Relaxed structures: P4/nmm HfSiS(001) on Fm-3m TiN(100)

4 cells of HfSiS(001) on 5 of TiN(100), with [010] along [01-3]; the film is strained by −4.8% and −4.8% in the plane and +6.2% along its normal. The learned potential PET-MAD placed the film on the substrate, for up to three pairs of terminations. DFT then relaxed up to 6 Å on each side of the interface, with the rest of the substrate held and the rest of the film rigid, and the same atoms of each slab alone.

The interface (16 Hf, 30 N, 16 S, 16 Si and 30 Ti atoms), relaxed in r2SCAN+rVV10:
108
Lattice="2.9929 5.9858 0 -5.9858 2.9929 0 0 0 43.2" pbc="T T F"
N -5.984 2.993 7.458
N -2.991 2.993 7.458
N 0.001 2.993 7.458
N -2.991 5.985 7.458
N 0.001 5.985 7.458
Ti -1.496 1.494 7.641
Ti -4.489 4.487 7.641
Ti -1.496 4.487 7.641
Ti 1.497 4.487 7.641
Ti -1.496 7.48 7.641
N -1.497 1.495 9.621
Ti -2.995 2.991 9.642
Ti -0.002 2.991 9.642
N -4.49 4.488 9.621
N -1.497 4.488 9.621
N 1.496 4.488 9.621
Ti -2.995 5.984 9.642
Ti -0.002 5.984 9.642
Ti 2.991 5.984 9.642
N -1.497 7.481 9.621
Ti -1.499 1.496 11.722
Ti -4.492 4.489 11.722
Ti -1.499 4.489 11.722
Ti 1.494 4.489 11.722
Ti -1.499 7.482 11.722
N -2.993 2.992 11.751
N 0 2.992 11.751
N -2.993 5.984 11.751
N 0 5.985 11.751
N 2.992 5.984 11.751
N -1.499 1.496 13.823
N -4.491 4.489 13.831
N -1.498 4.489 13.824
N 1.494 4.49 13.824
N -1.498 7.481 13.823
Ti 0 0.002 13.871
Ti -2.997 2.994 13.871
Ti 0.001 2.991 13.871
Ti -2.996 5.983 13.871
Ti -0.002 5.986 13.866
Ti -1.49 1.513 15.942
Ti -1.508 4.474 15.942
Ti 1.511 4.48 15.942
Ti -1.514 7.491 15.942
N -0.007 0.008 15.988
N -3.002 2.989 15.988
N 0.005 2.998 15.988
Ti -4.491 4.49 15.958
N -2.99 5.979 15.989
N -0.002 5.986 15.965
Ti -0.002 5.986 17.938
Ti -0.038 0.024 18.012
N -1.519 1.511 18.029
Ti -3.019 2.957 18.014
Ti 0.021 3.03 18.013
N -1.479 4.475 18.03
N 1.509 4.51 18.029
Ti -2.958 5.963 18.015
N -1.513 7.463 18.029
N -4.492 4.49 18.088
S -0.724 0.703 20.802
S -3.685 2.294 20.798
S 0.678 3.728 20.802
S -2.283 5.319 20.797
Hf -1.504 3.011 21.928
Hf -4.496 4.508 21.93
Hf -0.007 6.004 21.916
Hf -3 7.5 21.928
Si -2.25 1.514 24.068
Si -0.008 2.262 24.071
Si -5.243 3.011 24.071
Si -2.999 3.762 24.071
Si -0.758 4.509 24.068
Si 1.488 5.255 24.068
Si -3.75 6.005 24.071
Si -1.502 6.755 24.068
Hf -0.755 0.767 26.244
Hf -3.748 2.264 26.244
Hf 0.741 3.76 26.244
Hf -2.252 5.257 26.244
S -1.504 3.013 27.245
S -4.497 4.509 27.245
S -0.007 6.006 27.245
S -3 7.502 27.245
S -0.755 0.766 29.392
S -3.748 2.263 29.392
S 0.742 3.759 29.392
S -2.251 5.255 29.392
Hf -1.503 3.01 30.395
Hf -4.496 4.506 30.395
Hf -0.006 6.003 30.395
Hf -2.999 7.499 30.395
Si -2.252 1.515 32.552
Si -0.007 2.263 32.553
Si -5.245 3.011 32.552
Si -3 3.76 32.553
Si -0.756 4.508 32.552
Si 1.49 5.256 32.553
Si -3.748 6.004 32.552
Si -1.503 6.753 32.553
Hf -0.754 0.766 34.698
Hf -3.747 2.263 34.698
Hf 0.742 3.759 34.698
Hf -2.251 5.256 34.698
S -1.503 3.011 35.756
S -4.496 4.507 35.756
S -0.007 6.003 35.756
S -3 7.5 35.756

The strained slab of P4/nmm HfSiS(001) alone (16 Hf, 16 S and 16 Si atoms), relaxed in r2SCAN+rVV10:
48
Lattice="2.9929 5.9858 0 -5.9858 2.9929 0 0 0 28" pbc="T T F"
S -0.757 0.77 6.495
S -3.75 2.266 6.495
S 0.739 3.763 6.495
S -2.254 5.259 6.495
Hf -1.505 3.015 7.578
Hf -4.498 4.511 7.578
Hf -0.009 6.007 7.578
Hf -3.002 7.504 7.578
Si -2.254 1.518 9.748
Si -0.009 2.266 9.748
Si -5.246 3.014 9.748
Si -3.002 3.763 9.748
Si -0.757 4.511 9.748
Si 1.488 5.259 9.748
Si -3.75 6.007 9.748
Si -1.505 6.756 9.748
Hf -0.757 0.77 11.924
Hf -3.75 2.266 11.924
Hf 0.739 3.763 11.924
Hf -2.254 5.259 11.924
S -1.506 3.015 12.925
S -4.499 4.512 12.925
S -0.009 6.008 12.925
S -3.002 7.505 12.925
S -0.757 0.768 15.073
S -3.749 2.265 15.073
S 0.74 3.761 15.073
S -2.253 5.258 15.073
Hf -1.505 3.013 16.075
Hf -4.497 4.509 16.075
Hf -0.008 6.005 16.075
Hf -3.001 7.502 16.075
Si -2.254 1.517 18.233
Si -0.009 2.266 18.233
Si -5.247 3.014 18.233
Si -3.002 3.762 18.233
Si -0.757 4.51 18.233
Si 1.488 5.259 18.233
Si -3.75 6.007 18.233
Si -1.505 6.755 18.233
Hf -0.756 0.769 20.379
Hf -3.749 2.265 20.379
Hf 0.74 3.762 20.379
Hf -2.253 5.258 20.379
S -1.505 3.013 21.437
S -4.498 4.51 21.437
S -0.009 6.006 21.437
S -3.002 7.502 21.437
